Relaxed structures: amorphous SiO2/HfO2 with an oxide layer of 75% Mo and 25% Ra

Each slab has the added oxide between SiO2 below and HfO2 above. Learned potentials melted, quenched and relaxed it. DFT then relaxed only its middle, for up to 12 steps.

A slab (Hf24Mo6O116Ra2Si24), relaxed in r2SCAN:
172
Lattice="10.5 0 0 0 10.5 0 0 0 31" pbc="T T F"
O 4.976 3.59 5.479
O 7.311 4.863 5.53
O 5.118 6.359 5.539
O 6.064 8.851 5.591
O 5.819 0.955 5.68
O 8.28 0.032 5.811
O 8.697 2.614 5.785
O 0.345 1.408 5.857
O 3.318 1.573 5.957
Si 5.746 4.946 5.995
Si 4.845 2.131 6.231
O 3.46 8.271 6.194
Si 6.719 10.214 6.216
Si 8.514 4.124 6.342
O 9.864 5.05 6.288
Si 5.002 7.804 6.269
Si 9.296 1.217 6.361
Si 1.825 1.175 6.535
O 1.703 10.051 6.54
O 1.164 7.209 6.746
Si 2.095 8.552 7.021
Si 0.31 5.913 7.32
O 5.679 4.941 7.628
O 5.481 2.404 7.741
O 1.847 2.175 7.823
O 7.958 3.794 7.839
O 5.318 7.782 7.869
O 6.62 9.999 7.853
O 9.252 0.925 7.99
O 1.253 4.799 8.052
Si 6.4 3.652 8.312
O 9.771 6.56 8.345
O 2.117 8.838 8.619
Si 1.799 3.466 8.801
Si 5.643 9.071 8.802
O 8.858 8.914 9.019
O 4.357 10.012 9.12
Si 8.934 0.025 9.3
Si 9.358 7.476 9.575
O 3.076 3.969 9.683
Si 2.922 9.618 9.815
O 6.383 3.724 9.892
O 0.804 2.785 9.953
O 6.346 8.565 10.136
O 10.29 0.2 10.164
O 2.32 0.591 10.212
O 7.758 0.681 10.207
O 8.269 6.543 10.354
Si 0.907 1.242 10.556
O 0.117 7.617 10.571
Si 3.342 4.609 11.178
O 2.909 8.783 11.174
O 9.554 4.295 11.31
O 3.381 6.187 11.258
Si 6.231 3.775 11.493
Si 8.553 5.619 11.646
Si 7.186 0.866 11.74
Si 6.134 8.781 11.744
O 4.662 3.954 11.821
O 5.895 10.398 11.907
O 0.608 1.668 12.136
O 6.784 2.383 12.06
O 2.031 4.16 12.11
O 7.157 4.969 12.093
Si 0.113 7.589 12.199
Si 3.313 7.552 12.231
O 4.972 7.844 12.216
Mo 0.365 3.481 12.314
O 7.531 8.48 12.521
O 9.517 6.431 12.666
O 1.576 7.201 12.695
O 10.1 9.024 12.693
O 8.326 0.447 12.807
Si 8.645 9.422 13.295
O 10.375 3.696 13.882
O 3.428 7.616 13.943
O 6.027 5.402 14.656
O 1.93 5.3 14.763
O 8.651 9.211 14.859
Mo 2.078 6.955 15.021
O 0.54 1.2 15.055
O 0.44 7.672 15.247
O 2.688 10.189 15.971
Mo 6.444 6.242 16.068
O 8.251 6.561 16.169
O 5.494 7.747 16.263
O 5.27 0.111 16.509
Hf 9.381 8.348 16.482
Mo 0.119 1.317 16.673
O 8.826 1.506 16.707
O 3.396 2.433 16.724
O 2.658 7.046 16.726
Mo 3.612 0.658 17.015
O 0.568 3.094 17.154
O 10.268 10.026 17.303
O 7.714 9.116 17.401
O 6.103 5.221 17.464
Ra 8.545 3.975 17.777
Hf 5.551 9.075 17.828
O 1.728 1.05 18.023
O 0.049 7.435 18.303
Hf 2.266 3.15 18.383
Hf 8.198 0.307 18.531
O 6.787 1.694 18.534
Hf 2.19 7.259 18.706
O 4.029 10.3 18.663
O 4.234 7.835 18.876
O 1.896 5.173 19.131
O 9.704 1.571 19.215
O 8.411 6.31 19.169
O 4.027 2.632 19.395
O 1.825 9.062 19.498
O 6.569 9.59 19.483
O 9.431 9.438 19.743
Hf 0.878 0.328 19.892
Mo 9.365 7.58 19.93
O 1.477 2.447 20.074
Hf 6.167 2.129 20.385
O 7.708 3.441 20.428
Ra 5.895 5.842 20.35
Hf 3.602 9.111 20.725
O 2.67 7.13 20.818
O 7.749 0.873 20.977
O 2.568 0.346 21.104
Hf 9.328 2.429 21.111
O 7.94 7.795 21.121
Hf 3.227 2.345 21.246
Hf 1.497 5.455 21.207
O 0.008 7.085 21.219
Hf 6.968 9.511 21.42
O 5.203 0.522 21.512
O 5.127 3.528 21.505
O 5.271 8.164 21.52
O 10.407 0.735 21.622
O 10.349 4.139 21.552
O 2.548 4.071 21.848
O 3.726 2.327 23.235
O 8.977 2.323 23.234
O 3.728 5.82 23.229
O 8.976 5.825 23.229
O 3.726 9.336 23.227
O 8.974 9.335 23.226
O 1.001 2.325 23.433
O 6.252 2.322 23.423
O 0.998 5.822 23.427
O 6.25 5.818 23.43
O 0.999 9.327 23.423
O 6.248 9.322 23.427
Hf 5.133 0.572 23.715
Hf 10.383 0.575 23.718
Hf 5.133 4.069 23.721
Hf 10.385 4.072 23.721
Hf 5.139 7.57 23.717
Hf 10.386 7.575 23.713
Hf 2.47 2.324 24.821
Hf 7.716 2.32 24.816
Hf 2.471 5.822 24.812
Hf 7.721 5.819 24.815
Hf 2.47 9.327 24.811
Hf 7.721 9.324 24.812
O 1.317 0.572 25.244
O 3.759 0.575 25.189
O 6.566 0.572 25.241
O 9.008 0.572 25.191
O 1.32 4.076 25.247
O 3.761 4.074 25.193
O 6.569 4.068 25.245
O 9.008 4.074 25.189
O 1.324 7.575 25.235
O 3.763 7.576 25.182
O 6.574 7.57 25.241
O 9.013 7.576 25.183

A slab (Hf24Mo6O116Ra2Si24), relaxed in r2SCAN:
172
Lattice="10.5 0 0 0 10.5 0 0 0 32" pbc="T T F"
O 4.485 0.013 5.405
O 4.401 7.62 5.468
O 4.502 2.638 5.952
O 2.312 8.982 6.045
Si 3.951 9.093 6.004
O 3.802 5.15 6.147
Si 5.057 1.201 6.402
O 6.688 1.162 6.567
Si 4.222 6.594 6.749
O 2.048 3.235 6.78
Si 3.596 3.694 6.796
O 0.42 6.954 7.182
Si 1.615 8.083 7.255
O 10.227 4.294 7.405
O 8.996 0.065 7.454
O 5.656 6.439 7.491
O 4.698 9.013 7.468
O 8.428 6.353 7.681
O 2.917 7.122 7.663
Si 7.608 0.792 7.883
O 4.47 0.941 7.919
Si 0.862 3.185 7.88
Si 9.959 5.845 7.921
O 0.477 1.61 8.063
O 0.916 9.347 8.055
Si 10.395 0.1 8.316
O 4.059 3.789 8.343
Si 6.963 6.134 8.383
Si 5.059 10.08 8.616
O 6.933 4.547 8.674
O 8.03 2.126 8.755
O 6.671 10.283 8.782
O 1.39 3.783 9.306
O 10.333 5.884 9.494
Si 7.169 3.237 9.603
O 6.852 7.031 9.747
Si 4.257 3.134 9.849
O 5.747 2.538 9.869
O 10.016 10.482 9.882
O 4.32 9.818 9.971
Si 0.639 4.78 10.368
O 3.513 1.825 10.625
O 0.94 8.37 10.599
O 4.166 4.511 10.733
O 8.771 8.419 10.921
Si 10.123 9.28 10.95
O 7.671 3.613 11.094
O 3.443 7.26 11.105
Si 3.89 0.308 11.182
Si 7.508 7.449 11.187
O 1.778 5.362 11.315
O 10.071 4.167 11.374
Si 3.334 5.667 11.502
Si 2.254 8.325 11.553
O 2.681 9.889 11.774
O 8.086 6.091 11.862
Si 8.627 4.555 12.021
O 6.413 8.263 12.117
O 5.111 0.192 12.252
O 10.325 9.961 12.396
O 1.702 7.682 12.909
O 3.755 5.433 13.07
Si 5.731 9.409 13.085
O 8.757 4.242 13.589
O 4.447 8.832 13.985
Si 10.493 9.965 13.988
O 6.792 10.006 14.132
O 3.107 2.515 14.181
O 0.349 5.776 14.21
Si 0.962 7.237 14.25
O 1.39 0.064 14.526
Mo 3.769 4.179 14.459
O 10.416 8.429 14.603
O 9.246 0.232 14.655
Si 9.478 5.038 14.877
O 5.362 3.919 15.107
O 2.261 7.386 15.273
O 8.572 6.162 15.488
Hf 2.733 1.094 15.627
Mo 7.633 0.276 15.697
O 2.885 4.861 15.71
O 5.225 7.108 15.714
Mo 3.866 8.13 15.682
O 10.013 3.928 15.942
O 6.297 1.416 15.983
O 3.633 9.846 16.371
O 7.527 9.385 16.698
O 1.333 1.604 16.849
O 8.745 1.24 16.892
O 3.819 2.08 17.075
Hf 5.703 3.119 17.163
O 7.56 3.761 17.216
O 0.534 6.78 17.444
Ra 0.005 9.649 17.365
Ra 7.259 6.559 17.536
Hf 9.329 3.044 17.595
O 5.045 4.958 17.605
O 3.573 7.588 17.607
O 2.505 4.054 18.189
Mo 2.305 2.285 18.519
Hf 3.592 5.702 18.673
O 2.093 0.215 18.933
O 9.78 4.903 18.918
O 5.878 2.529 19.1
Mo 0.196 6.515 19.091
Hf 3.326 9.132 19.089
O 0.624 2.65 19.154
O 8.606 2.562 19.53
O 9.283 7.614 19.518
O 1.322 8.221 19.56
O 9.927 0.15 19.686
O 4.868 10.068 19.65
O 3.443 2.236 19.848
O 1.649 5.782 19.991
O 4.567 4.633 20.119
O 4.044 7.147 20.16
O 6.888 6.527 20.438
O 7.146 9.721 20.497
Hf 8.345 0.861 20.647
Hf 10.031 3.652 20.745
Mo 5.277 3.01 20.75
Hf 0.797 9.853 20.968
Hf 7.96 8.044 21.131
O 2.972 9.223 21.126
Hf 2.425 7.231 21.543
O 6.099 1.401 21.572
Hf 5.156 9.937 21.622
O 6.385 4.076 21.657
O 9.753 5.334 21.72
Hf 5.413 6.051 21.721
O 9.135 2.221 21.934
O 9.256 9.78 21.905
O 1.055 3.329 22.07
O 3.419 5.458 22.144
O 4.069 2.851 22.217
O 0.693 8.12 22.151
O 6.12 8.139 22.341
O 1.085 0.517 22.546
O 3.856 0.399 22.807
O 8.723 7.388 22.929
Hf 2.656 3.978 23.313
O 3.269 7.683 23.27
Hf 10.451 2.129 23.487
Hf 10 5.703 23.723
O 5.903 5.935 23.718
Hf 5.227 1.972 23.766
Hf 9.915 9.088 23.785
O 6.078 0.071 23.914
O 1.533 5.442 24.058
Hf 2.437 0.351 24.294
O 9.626 3.775 24.34
O 9.585 0.608 24.436
Hf 7.299 7.394 24.375
O 1.684 2.279 24.466
O 7.106 2.482 24.631
O 4.318 3.903 24.568
O 1.151 9.406 24.597
O 0.065 7.317 24.845
Hf 2.156 7.475 24.849
O 8.241 9.073 24.992
O 4.153 1.093 25.117
O 8.362 5.816 25.081
O 3.273 9.207 25.549
Hf 5.192 9.658 25.531
Hf 7.874 0.732 25.552
Hf 4.96 5.616 25.591
O 5.758 7.686 25.701
Hf 7.999 3.859 25.766
O 3.206 6.347 26.093
O 6.345 4.617 26.565
O 6.432 0.04 26.721
O 8.597 2.203 26.67

A slab (Hf24Mo6O116Ra2Si24), relaxed in r2SCAN:
172
Lattice="10.5 0 0 0 10.5 0 0 0 31" pbc="T T F"
O 0.985 2.749 5.338
O 1.237 5.369 5.464
O 4.037 5.784 5.536
O 2.121 0.061 5.712
O 10.129 0.573 5.713
O 2.299 7.861 5.689
O 9.185 4.072 5.92
Si 1.067 1.28 6.047
Si 0.334 4.105 6.035
O 6.572 4.59 6.023
Si 2.515 6.272 6.012
O 8.583 8.67 6.017
O 7.373 2.01 6.1
O 6.233 7.219 6.083
Si 5.492 5.781 6.349
Si 7.741 3.559 6.551
Si 1.964 9.177 6.587
Si 9.562 9.841 6.625
O 6.373 9.893 6.557
Si 7.108 8.425 6.716
Si 7.122 0.737 7.115
O 0.416 9.106 7.137
O 8.574 0.166 7.642
O 1.441 1.63 7.616
O 0.587 4.054 7.636
O 2.531 6.176 7.63
O 5.068 5.57 7.91
O 2.905 9.26 7.913
O 7.752 3.458 8.207
O 3.155 3.699 8.18
O 7.347 8.009 8.275
O 6.284 1.317 8.371
Si 1.657 3.068 8.352
Si 3.575 5.255 8.464
Si 6.935 2.526 9.253
Si 2.715 9.4 9.514
Si 7.914 8.219 9.733
O 9.444 8.777 9.743
O 2.41 0.429 9.943
O 1.435 2.83 9.944
O 5.768 3.395 9.939
O 3.4 5.603 10.038
O 1.523 8.399 10.006
O 7.845 1.895 10.441
O 4.023 8.972 10.366
O 7.919 6.776 10.489
O 7.001 9.247 10.575
Si 2.299 1.776 10.832
Si 0.131 8.501 10.809
O 3.735 2.392 11.202
Si 5.103 3.207 11.405
Si 3.605 5.646 11.65
O 10.222 7.175 11.666
Si 8.647 6.813 11.948
O 0.253 9.709 11.877
O 4.853 4.678 12.017
Si 4.03 8.721 11.979
Si 7.599 1.777 12.052
O 1.613 1.394 12.249
O 3.861 7.131 12.202
Si 6.992 9.31 12.205
O 6.12 2.393 12.358
O 2.352 5.02 12.484
O 7.624 0.255 12.606
O 8.529 5.37 12.616
O 5.425 9.214 12.618
O 7.915 8.06 12.732
O 2.792 9.524 12.684
O 8.724 2.679 12.771
Si 1.407 10.375 12.779
Si 9.046 4.099 13.47
O 0.135 4.182 13.706
Mo 1.838 4.782 14.287
O 0.826 10.457 14.299
O 8.181 4.144 14.838
O 1.916 6.357 14.826
O 3.262 3.918 14.921
O 6.568 8.926 15.198
O 4.908 0.784 15.35
O 2.171 1.716 15.825
O 9.669 6.759 15.771
Mo 0.875 0.259 16.124
O 0.844 4.228 16.16
Hf 4.107 2.364 16.326
Mo 5.891 10.03 16.283
Mo 7.222 4.572 16.364
O 5.829 3.409 16.516
O 6.555 6.136 16.475
O 2.16 9.549 16.519
O 10.279 1.694 16.553
O 10.036 9.541 16.663
O 7.217 0.312 17.05
Mo 9.835 7.722 17.158
Mo 1.187 2.947 17.313
O 4.79 9.115 17.478
O 2.88 3.403 17.654
O 8.284 4.308 17.679
O 4.37 1.265 18.045
O 1.548 0.909 18.091
O 0.729 7.22 18.091
O 8.411 7.442 18.172
Hf 3.104 10.018 18.281
O 0.475 3.161 18.925
Ra 8.26 1.852 19.084
Ra 4.981 6.947 19.216
O 2.661 8.539 19.545
O 6.232 0.23 19.947
O 7.01 5.504 19.939
O 10.189 5.706 20.127
O 2.75 5.805 20.059
O 3.032 0.417 20.161
O 10.307 0.683 20.191
Hf 4.806 1.607 20.189
Hf 8.448 6.865 20.226
Hf 1.249 7.126 20.347
Hf 1.453 1.786 20.417
O 6.055 3.04 20.437
O 9.921 8.318 20.427
O 3.273 2.955 20.509
O 7.155 8.203 20.728
O 8.502 3.357 21.496
Hf 6.753 4.473 21.593
Hf 2.958 4.613 21.606
O 4.72 8.548 21.647
O 1.116 3.297 21.677
Hf 10.047 4.515 21.749
Hf 3.093 9.573 21.735
Hf 6.438 9.744 21.653
Hf 10.177 9.872 21.656
O 1.424 8.501 21.879
O 4.839 5.307 22.033
O 8.321 0.102 22.116
O 4.771 0.676 22.115
O 1.403 0.597 22.16
O 1.314 5.862 22.175
O 8.391 5.923 22.154
O 3.076 4.615 23.809
O 6.585 4.62 23.805
O 10.083 4.619 23.811
O 3.078 9.863 23.807
O 6.587 9.867 23.805
O 10.088 9.866 23.8
O 3.081 1.887 24.007
O 6.583 1.891 23.997
O 10.082 1.893 23.998
O 3.091 7.14 24.004
O 6.59 7.143 23.995
O 10.093 7.141 24.003
Hf 1.33 0.773 24.29
Hf 4.833 0.775 24.292
Hf 8.335 0.775 24.286
Hf 1.34 6.024 24.297
Hf 4.84 6.026 24.29
Hf 8.339 6.026 24.291
Hf 3.082 3.358 25.392
Hf 6.585 3.36 25.386
Hf 10.082 3.359 25.392
Hf 3.091 8.609 25.392
Hf 6.593 8.608 25.387
Hf 10.093 8.611 25.388
O 1.328 2.207 25.819
O 4.836 2.211 25.817
O 8.332 2.209 25.815
O 1.334 4.648 25.769
O 4.832 4.65 25.758
O 8.331 4.652 25.764
O 1.344 7.456 25.824
O 4.846 7.459 25.819
O 8.339 7.459 25.817
O 1.334 9.898 25.762
O 4.836 9.9 25.76
O 8.344 9.9 25.756

A slab (Hf24Mo6O116Ra2Si24), relaxed in r2SCAN:
172
Lattice="10.5 0 0 0 10.5 0 0 0 31" pbc="T T F"
O 5.09 1.649 5.508
O 2.459 2.173 5.523
O 3.092 10.142 5.49
O 7.808 2.2 5.773
O 2.63 7.328 5.797
Si 3.602 1.123 5.993
O 6.095 4.151 6.034
O 10.441 2.784 6.088
Si 6.279 2.517 6.224
O 2.141 4.635 6.181
O 0.182 6.115 6.243
O 9.418 0.23 6.251
Si 3.26 8.761 6.34
Si 1.507 3.139 6.42
Si 9.194 1.832 6.549
Si 1.749 6.162 6.573
O 4.846 8.746 6.564
O 8.343 5.433 6.68
O 9.32 8.074 6.808
Si 6.777 5.261 7.025
O 6.265 6.781 6.98
O 7.219 9.412 7.103
Si 9.443 6.507 7.179
Si 8.832 9.543 7.204
Si 6.088 8.315 7.47
O 3.617 1.126 7.624
O 6.202 2.205 7.823
O 2.619 8.9 7.818
O 1.699 2.822 8.015
O 8.988 1.961 8.174
O 1.749 6.509 8.181
O 6.53 4.688 8.524
Si 3.077 2.262 8.651
O 9.324 9.931 8.702
O 4.138 3.494 8.751
O 9.465 6.393 8.811
Si 5.746 3.326 8.902
Si 2.61 7.685 8.893
O 5.972 8.357 9.103
O 3.969 6.852 9.207
Si 8.956 0.858 9.393
Si 5.168 7.402 10.128
O 7.543 0.659 10.191
O 2.937 1.707 10.163
O 6.269 2.978 10.346
O 2.095 8.209 10.348
Si 9.368 6.461 10.435
O 10.054 1.24 10.52
O 5.88 6.131 10.79
O 8.332 5.307 10.951
O 1.637 3.773 11.067
O 0.259 6.039 11.198
O 8.905 7.861 11.158
O 4.555 8.357 11.267
Si 2.796 2.719 11.441
Si 3.002 8.432 11.696
Si 7.179 0.476 11.775
O 4.188 3.437 11.833
Si 6.99 5.586 11.834
Si 5.727 2.992 11.854
Si 9.922 1.373 12.137
O 7.002 9.405 12.123
O 5.957 1.439 12.296
O 2.77 9.889 12.298
Mo 0.482 4.601 12.382
O 10.245 2.889 12.549
Si 8.025 8.201 12.529
O 8.443 1.012 12.616
O 6.546 4.207 12.576
O 2.448 1.905 12.779
O 0.39 0.321 12.88
O 7.243 6.807 12.866
O 2.773 7.352 12.885
Si 1.967 0.44 13.184
O 1.769 4.797 13.409
O 9.637 5.078 13.694
O 8.827 8.634 13.871
O 2.23 0.204 14.756
Mo 2.814 7.39 14.794
O 9.004 2.611 15.018
Mo 8.965 4.287 15.3
O 1.386 8.262 15.314
O 2.685 5.819 15.447
O 6.86 7.902 15.547
O 4.181 8.086 15.608
O 7.253 4.529 15.777
Mo 8.553 8.342 15.774
O 9.358 6.886 15.993
O 9.886 9.766 16.208
Mo 1.139 10.318 16.237
O 9.944 4.411 16.718
O 0.84 1.405 16.771
O 5.519 10.056 16.891
O 6.419 2.346 17.167
O 4.966 5.954 17.169
O 3.739 1.724 17.436
Hf 5.78 7.743 17.441
O 2.118 9.65 17.488
Hf 6.183 4.491 17.605
O 7.911 8.889 17.598
Mo 5.326 1.029 17.774
O 7.379 6.148 17.853
Ra 2.513 5.806 18.12
Ra 9.1 2.14 18.156
O 4.194 8.186 18.65
O 4.647 3.699 18.975
O 6.736 0.596 19.213
O 1.628 3.687 19.311
O 4.34 0.547 19.434
O 1.504 7.834 19.407
O 7.116 4.216 19.452
O 6.547 7.745 19.511
O 1.798 0.699 19.572
Hf 3.073 2.351 19.602
Hf 2.808 9.351 19.62
Hf 7.943 9.393 19.616
Hf 8.015 6.093 19.759
O 9.557 10.466 19.792
O 9.893 5.489 20.099
O 9.032 7.844 20.381
O 9.819 2.487 20.715
O 4.449 5.805 20.798
Hf 5.596 4.072 20.902
Hf 0.402 0.79 21.023
Hf 0.539 4.039 20.963
Hf 0.428 7.45 20.975
Hf 5.643 0.742 21.079
Hf 5.259 7.553 21.073
O 4.329 2.432 21.177
O 4.129 9.201 21.177
O 1.35 9.342 21.441
O 6.882 9.524 21.435
O 6.808 2.328 21.511
O 1.763 2.367 21.515
O 1.529 5.852 21.523
O 6.938 5.894 21.478
O 0.431 0.621 23.128
O 5.681 0.616 23.14
O 0.426 4.117 23.128
O 5.676 4.111 23.142
O 0.428 7.619 23.13
O 5.678 7.607 23.141
O 2.96 0.616 23.324
O 8.209 0.614 23.333
O 2.956 4.12 23.326
O 8.203 4.111 23.341
O 2.958 7.619 23.326
O 8.206 7.613 23.336
Hf 1.843 2.367 23.607
Hf 7.092 2.361 23.628
Hf 1.842 5.868 23.61
Hf 7.092 5.862 23.628
Hf 1.843 9.368 23.61
Hf 7.095 9.363 23.623
Hf 4.426 0.614 24.72
Hf 9.684 0.615 24.719
Hf 4.425 4.115 24.722
Hf 9.683 4.112 24.72
Hf 4.425 7.615 24.722
Hf 9.682 7.614 24.72
O 0.479 2.367 25.085
O 3.279 2.367 25.137
O 5.722 2.362 25.1
O 0.478 5.866 25.086
O 3.279 5.869 25.141
O 5.722 5.86 25.101
O 8.537 5.866 25.15
O 0.477 9.37 25.084
O 3.279 9.366 25.144
O 5.721 9.364 25.091
O 8.536 9.366 25.15
O 8.536 2.361 25.153

A slab (Hf24Mo6O116Ra2Si24), relaxed in r2SCAN:
172
Lattice="10.5 0 0 0 10.5 0 0 0 31" pbc="T T F"
O 4.387 8.602 5.422
O 2.157 7.042 5.562
O 7.006 9.18 5.587
O 1.742 9.541 5.64
O 4.971 0.527 5.832
O 9.665 8.575 5.849
Si 2.89 8.423 5.997
Si 5.517 9.542 6.138
O 10.315 5.756 6.241
O 5.868 2.868 6.276
O 2.182 4.626 6.301
O 7.888 6.806 6.345
O 10.125 0.453 6.369
O 8.047 4.34 6.446
Si 8.16 8.385 6.42
Si 1.388 6 6.539
Si 0.329 9.527 6.459
O 3.144 2.26 6.584
Si 4.702 1.822 6.743
O 0.4 2.81 6.76
Si 8.85 5.644 6.91
Si 1.938 3.24 7.064
Si 7.188 3.207 7.168
Si 9.874 1.693 7.341
O 8.286 2.009 7.324
O 3.113 8.473 7.614
O 5.635 9.435 7.752
O 8.072 8.752 8.015
O 0.643 9.047 7.997
O 1.496 6.551 8.07
O 4.987 1.571 8.336
O 8.966 5.626 8.534
Si 1.843 8.073 8.538
O 1.97 3.516 8.649
O 6.578 3.609 8.638
O 10.328 1.296 8.826
Si 6.776 9.222 8.879
Si 5.532 2.667 9.428
O 7.276 10.461 9.798
O 2.798 1.353 9.899
Si 2.77 3.011 9.945
O 4.277 3.563 9.885
O 6.046 8.191 9.94
Si 9.421 6.094 10.008
O 2.324 8.186 10.021
O 10.126 7.568 10.181
Si 0.161 0.952 10.371
O 0.079 5.028 10.374
O 1.769 0.658 10.659
O 6.102 1.992 10.785
O 10.022 10.084 10.921
O 8.19 6.088 11.053
Si 6.624 0.52 11.18
O 2.077 3.553 11.272
O 10.165 2.145 11.373
Si 2.415 7.676 11.537
Si 5.467 8.387 11.471
Si 10.21 8.577 11.476
Si 1.138 4.835 11.558
O 2.09 6.105 11.735
O 5.474 10.01 11.687
O 3.961 7.936 11.902
O 1.166 8.456 12.244
O 7.68 0.596 12.399
O 6.46 7.59 12.442
Si 7.941 6.891 12.488
O 9.021 8.155 12.47
Si 10.257 2.826 12.844
O 0.25 4.365 12.844
O 8.775 2.677 13.533
O 8.103 5.937 13.73
Si 8.155 1.184 13.798
O 0.805 2.057 13.869
O 2.814 6.163 14.425
O 9.367 0.351 14.528
O 6.912 1.228 14.86
O 4.904 3.142 15.386
Mo 0.136 1.376 15.499
O 7.679 8.257 15.712
O 0.966 7.674 15.806
Mo 2.599 6.95 15.884
Mo 5.5 1.685 16.001
Ra 7.818 5.337 16.044
O 3.927 8.139 15.962
O 4.161 0.53 16.085
O 9.423 2.361 16.267
O 0.917 10.486 16.426
O 1.441 2.664 16.614
O 2.571 5.46 17.116
O 10.266 4.657 17.27
Mo 7.55 8.688 17.346
Hf 0.293 8.791 17.471
O 6.084 9.791 17.463
O 8.979 9.902 17.52
O 6.077 2.108 17.629
Mo 1.357 4.13 17.608
Hf 4.015 9.531 17.649
O 9.35 7.415 17.78
O 6.522 7.205 17.889
O 2.347 8.207 17.993
O 3.437 0.487 18.749
Ra 9.35 1.81 18.936
O 1.355 3.588 19.379
O 0.854 6.205 19.549
O 4.442 8.571 19.521
O 0.356 8.925 19.497
O 4.1 3.218 19.622
O 7.498 3.498 19.553
O 4.338 6.035 19.613
O 7.822 8.563 19.665
Hf 5.968 2.243 19.777
O 7.869 6.053 19.785
Hf 2.666 7.127 19.821
O 1.157 1.085 19.866
Hf 9.541 7.19 19.94
Hf 6.14 7.146 19.95
O 7.092 0.669 20.111
Mo 2.79 1.755 20.225
O 4.618 1.121 20.896
Hf 0.778 4.61 21.207
Hf 4.3 4.617 21.194
Hf 7.877 4.564 21.205
Hf 4.189 9.726 21.232
Hf 7.915 9.797 21.243
Hf 0.697 9.975 21.226
O 9.521 0.465 21.325
O 2.564 5.681 21.398
O 9.663 5.781 21.437
O 2.537 8.383 21.439
O 6.027 5.754 21.453
O 6.031 3.223 21.637
O 9.601 3.309 21.573
O 6.013 8.626 21.615
O 2.51 0.366 21.68
O 2.532 3.12 21.68
O 9.575 8.421 21.664
O 0.792 4.329 23.321
O 4.293 4.329 23.322
O 7.795 4.326 23.321
O 0.801 9.58 23.317
O 4.3 9.575 23.317
O 7.794 9.578 23.32
O 0.793 1.803 23.515
O 4.296 1.801 23.508
O 7.791 1.801 23.512
O 4.294 7.05 23.518
O 7.798 7.048 23.509
O 0.79 7.052 23.515
Hf 2.544 2.919 23.801
Hf 6.043 2.92 23.803
Hf 9.542 2.918 23.803
Hf 2.543 8.166 23.8
Hf 6.047 8.166 23.802
Hf 9.543 8.168 23.8
Hf 0.795 0.331 24.901
Hf 4.296 0.331 24.899
Hf 7.793 0.333 24.903
Hf 0.789 5.581 24.906
Hf 4.291 5.58 24.908
Hf 7.794 5.582 24.905
O 2.548 1.477 25.324
O 6.041 1.481 25.331
O 9.542 1.481 25.33
O 2.541 4.285 25.277
O 6.04 4.288 25.278
O 9.541 4.288 25.276
O 2.537 6.727 25.33
O 6.046 6.729 25.329
O 9.54 6.733 25.336
O 2.548 9.535 25.272
O 6.047 9.538 25.274
O 9.548 9.541 25.268
